Trigonal LaTaSbO6 from first principles

This crystal was derived from LaRuSbO6 (P312; itself a constructed crystal) by replacing Ru by Ta.

How was it computed?
VASP relaxed the cell in PBEsol, with PBE PAW potentials (O, Sb, La, Ta_pv), a 520 eV cutoff, Gaussian smearing of 0.1 eV. A copy was also relaxed with the machine-learned potential CHGNet 0.3.0.

Computing times, on virtual CPUs of a shared Intel Xeon server
Method | k-points | One run
PBEsol (VASP) | 8×8×7 | 2.7 min on 1 CPU
CHGNet 0.3.0 | n/a | under 1 s on 1 CPU
One run is the wall time to compute the 9-atom cell from scratch, at fixed geometry with those k-points, plus any analysis of its bands, orbitals and charges, which differs between methods.

A machine-learned potential finds that this structure, once disturbed, distorts and gains at least 50 meV per atom. The density of states is a broadened average over interpolated bands, and can be 20% or more from the value at the Fermi level itself.

Where are the atoms?
data_LaTaSbO6
_symmetry_space_group_name_H-M 'P312'
_symmetry_Int_Tables_number 149
_cell_length_a 5.445
_cell_length_b 5.445
_cell_length_c 5.048
_cell_angle_alpha 90
_cell_angle_beta 90
_cell_angle_gamma 120
loop_
_atom_site_label
_atom_site_fract_x
_atom_site_fract_y
_atom_site_fract_z
O1 0.0135 0.3728 0.2814
Ta1 0.3333 0.6667 0.5
Sb1 0.6667 0.3333 0.5
La1 0 0 0

What does the calculation predict?
Property | PBEsol | CHGNet 0.3.0
Formation energy (eV/atom) | −2.580 | n/a
Volume per atom (Å³) | 14.40 | 15.04
Bulk modulus (GPa) | n/a | 118
Density of states at E_F (states/eV per atom) | 0.47 | n/a

It has no band gap in PBEsol, and the states at the Fermi level are mainly O p, Sb s and Ta d. The hybrid HSE06 in the program VASP has no result, as it failed a test of convergence.

What is known of its stability?
At 0 K, CHGNet 0.3.0 finds it unstable, with imaginary vibration in a supercell of 72 atoms (down to 227i cm⁻¹).